Relaxed structures: P42/mnm SnO2(110) on Pm-3m CsHgF3(110)

3 cells of SnO2(110) on 2 of CsHgF3(110), with [1-10] along [1-10]; the film is strained by −3.8% and −4.9% in the plane and +2.0% along its normal. The learned potential PET-MAD placed the film on the substrate, for up to three pairs of terminations. DFT then relaxed up to 6 Å on each side of the interface, with the rest of the substrate held and the rest of the film rigid, and the same atoms of each slab alone.

The interface (14 Cs, 42 F, 14 Hg, 72 O and 36 Sn atoms), relaxed in r2SCAN+rVV10:
178
Lattice="0 6.4665 0 -9.145 0 0 0 0 56" pbc="T T F"
F -6.861 4.933 6.705
F -2.289 4.933 6.705
Hg -6.857 3.244 7.928
Hg -2.285 3.244 7.928
F -9.143 2.889 8.018
F -4.57 2.889 8.018
Cs -4.574 6.312 7.991
Cs -0.002 6.312 7.991
F -6.858 1.606 9.34
F -2.285 1.606 9.34
F -6.863 4.86 9.723
F -2.291 4.86 9.723
F -9.14 0.113 11.179
Hg -6.856 0.057 11.184
F -4.568 0.113 11.179
Hg -2.283 0.057 11.184
Cs -9.143 3.266 11.176
Cs -4.571 3.266 11.176
F -6.859 1.617 12.794
F -2.286 1.617 12.794
F -6.859 4.85 12.794
F -2.286 4.85 12.794
Cs -4.572 0 14.411
Cs 0 0 14.411
Hg -6.859 3.233 14.411
F -4.572 3.233 14.411
Hg -2.286 3.233 14.411
F 0 3.233 14.411
F -6.859 1.617 16.027
F -2.286 1.617 16.027
F -6.859 4.85 16.027
F -2.286 4.85 16.027
Hg -6.859 0 17.644
F -4.572 0 17.644
Hg -2.286 0 17.644
F 0 0 17.644
Cs -4.572 3.233 17.644
Cs 0 3.233 17.644
F -6.859 1.617 19.261
F -2.286 1.617 19.261
F -6.859 4.85 19.261
F -2.286 4.85 19.261
Cs -4.572 0 20.877
Cs 0 0 20.877
Hg -6.859 3.233 20.877
F -4.572 3.233 20.877
Hg -2.286 3.233 20.877
F 0 3.233 20.877
F -6.859 1.617 22.494
F -2.286 1.617 22.494
F -6.859 4.85 22.494
F -2.286 4.85 22.494
F -4.579 0.045 23.987
F -9.143 0.013 24.062
Hg -6.867 0.008 24.108
Hg -2.283 0.01 24.106
Cs -4.574 3.28 24.051
Cs -0.002 3.269 24.064
F -6.986 1.651 25.739
F -2.171 1.653 25.733
F -6.866 4.891 25.767
F -2.294 4.907 25.764
Cs -4.578 0.216 26.99
F -4.57 3.281 26.97
F -0.015 3.588 27
Cs -0.007 0.106 27.15
Hg -6.871 3.264 27.411
Hg -2.28 3.263 27.414
F -6.315 5.207 28.763
F -2.868 5.199 28.766
O -6.182 2.261 29.333
O -3.008 2.261 29.336
O -0.026 2.325 29.414
O -7.713 0.16 30.495
O -4.594 0.201 30.457
O -1.479 0.159 30.499
Sn -4.595 2.201 30.593
Sn -7.669 2.165 30.699
Sn -1.524 2.163 30.703
Sn -6.13 5.424 30.753
Sn -3.061 5.421 30.754
O -4.596 4.166 30.889
O -1.536 4.149 30.976
O -7.654 4.15 30.97
Sn -0.023 5.397 31.019
O -6.104 2.053 32.045
O -3.089 2.054 32.048
O -0.023 2.036 32.133
O -6.133 5.57 32.823
O -3.06 5.569 32.824
O -0.023 5.592 32.952
Sn -6.119 2.23 34.127
Sn -3.074 2.23 34.128
O -7.644 3.509 34.09
O -4.596 3.514 34.092
O -1.548 3.509 34.091
Sn -0.024 2.22 34.177
Sn -7.623 5.476 34.239
Sn -4.597 5.483 34.167
Sn -1.569 5.476 34.239
O -7.633 0.974 34.277
O -4.597 0.976 34.267
O -1.56 0.974 34.276
O -6.121 5.461 35.539
O -3.072 5.461 35.539
O -0.024 5.461 35.539
O -6.12 2.227 36.253
O -3.072 2.227 36.253
O -0.024 2.227 36.253
O -7.644 0.262 37.608
O -4.596 0.262 37.608
O -1.548 0.262 37.608
Sn -7.645 2.228 37.611
Sn -4.596 2.228 37.611
Sn -1.548 2.228 37.611
O -7.644 4.194 37.61
O -4.596 4.194 37.61
O -1.548 4.194 37.61
Sn -6.12 5.461 37.611
Sn -3.072 5.461 37.611
Sn -0.024 5.461 37.611
O -6.121 2.228 38.968
O -3.072 2.228 38.968
O -0.024 2.228 38.968
O -6.12 5.461 39.681
O -3.072 5.461 39.681
O -0.024 5.461 39.681
O -7.644 0.96 41.038
O -4.596 0.96 41.038
O -1.548 0.96 41.038
Sn -6.12 2.227 41.04
Sn -3.072 2.227 41.04
Sn -0.024 2.227 41.04
O -7.644 3.495 41.036
O -4.596 3.495 41.036
O -1.548 3.495 41.036
Sn -7.645 5.461 41.039
Sn -4.596 5.461 41.039
Sn -1.548 5.461 41.039
O -6.121 5.461 42.396
O -3.072 5.461 42.396
O -0.024 5.461 42.396
O -6.12 2.227 43.11
O -3.072 2.227 43.11
O -0.024 2.227 43.11
O -7.645 4.214 44.333
O -4.597 4.214 44.333
O -1.548 4.214 44.333
Sn -7.645 2.25 44.412
Sn -4.597 2.25 44.412
Sn -1.549 2.25 44.412
Sn -6.121 5.455 44.541
Sn -3.073 5.455 44.541
Sn -0.025 5.455 44.541
O -7.645 0.284 44.601
O -4.597 0.284 44.601
O -1.549 0.284 44.601
O -6.121 2.398 45.754
O -3.073 2.398 45.754
O -0.025 2.398 45.754
O -6.119 5.209 46.61
O -3.071 5.209 46.61
O -0.022 5.209 46.61
O -7.644 0.978 47.635
O -4.596 0.978 47.635
O -1.548 0.978 47.635
Sn -6.121 2.243 47.742
Sn -3.072 2.243 47.742
Sn -0.024 2.243 47.742
Sn -7.644 5.446 48.081
Sn -4.596 5.446 48.081
Sn -1.547 5.446 48.081
O -7.644 3.379 48.386
O -4.596 3.379 48.386
O -1.547 3.379 48.386
O -6.12 5.715 49.276
O -3.072 5.715 49.276
O -0.024 5.715 49.276

The strained slab of P42/mnm SnO2(110) alone (72 O and 36 Sn atoms), relaxed in r2SCAN+rVV10:
108
Lattice="0 6.4665 0 -9.145 0 0 0 0 33.6" pbc="T T F"
O -6.122 2.514 6.848
O -3.074 2.515 6.848
O -0.026 2.514 6.848
O -7.646 0.161 7.74
O -4.598 0.16 7.741
O -1.55 0.16 7.741
Sn -7.647 2.23 8.042
Sn -4.598 2.229 8.043
Sn -1.55 2.23 8.042
Sn -6.123 5.489 8.388
Sn -3.074 5.488 8.388
Sn -0.025 5.489 8.388
O -7.647 4.226 8.505
O -4.599 4.226 8.506
O -1.549 4.226 8.505
O -6.123 1.98 9.514
O -3.074 1.979 9.514
O -0.026 1.98 9.514
O -6.123 5.653 10.367
O -3.074 5.653 10.367
O -0.026 5.653 10.368
O -7.647 3.533 11.521
O -4.599 3.533 11.521
O -1.55 3.533 11.521
Sn -6.123 2.234 11.58
Sn -3.074 2.234 11.58
Sn -0.026 2.234 11.58
Sn -7.647 5.497 11.715
Sn -4.599 5.497 11.714
Sn -1.55 5.497 11.714
O -7.647 0.993 11.789
O -4.598 0.993 11.789
O -1.55 0.993 11.789
O -6.123 5.473 13.015
O -3.075 5.473 13.015
O -0.026 5.473 13.015
O -6.123 2.24 13.729
O -3.074 2.24 13.729
O -0.026 2.24 13.729
O -7.647 0.274 15.083
O -4.598 0.274 15.083
O -1.55 0.274 15.083
Sn -7.647 2.24 15.086
Sn -4.599 2.24 15.086
Sn -1.55 2.24 15.086
O -7.647 4.206 15.085
O -4.598 4.206 15.085
O -1.55 4.206 15.085
Sn -6.123 5.473 15.086
Sn -3.074 5.473 15.086
Sn -0.026 5.473 15.086
O -6.123 2.24 16.443
O -3.075 2.24 16.443
O -0.026 2.24 16.443
O -6.123 5.473 17.157
O -3.074 5.473 17.157
O -0.026 5.473 17.157
O -7.647 0.972 18.514
O -4.598 0.972 18.514
O -1.55 0.972 18.514
Sn -6.123 2.24 18.515
Sn -3.074 2.24 18.515
Sn -0.026 2.24 18.515
O -7.647 3.507 18.512
O -4.598 3.507 18.512
O -1.55 3.507 18.512
Sn -7.647 5.473 18.515
Sn -4.599 5.473 18.515
Sn -1.55 5.473 18.515
O -6.123 5.473 19.872
O -3.075 5.473 19.872
O -0.026 5.473 19.872
O -6.123 2.24 20.586
O -3.074 2.24 20.586
O -0.026 2.24 20.586
O -7.647 4.226 21.808
O -4.599 4.226 21.808
O -1.551 4.226 21.808
Sn -7.648 2.262 21.888
Sn -4.599 2.262 21.888
Sn -1.551 2.262 21.888
Sn -6.123 5.467 22.016
Sn -3.075 5.467 22.016
Sn -0.027 5.467 22.016
O -7.648 0.296 22.077
O -4.599 0.296 22.077
O -1.551 0.296 22.077
O -6.123 2.411 23.23
O -3.075 2.411 23.23
O -0.027 2.411 23.23
O -6.122 5.221 24.085
O -3.073 5.221 24.085
O -0.025 5.221 24.085
O -7.647 0.99 25.111
O -4.598 0.99 25.111
O -1.55 0.99 25.111
Sn -6.123 2.255 25.217
Sn -3.075 2.255 25.217
Sn -0.026 2.255 25.217
Sn -7.646 5.458 25.556
Sn -4.598 5.458 25.556
Sn -1.55 5.458 25.556
O -7.646 3.391 25.862
O -4.598 3.391 25.862
O -1.55 3.391 25.862
O -6.123 5.727 26.752
O -3.074 5.727 26.752
O -0.026 5.727 26.752
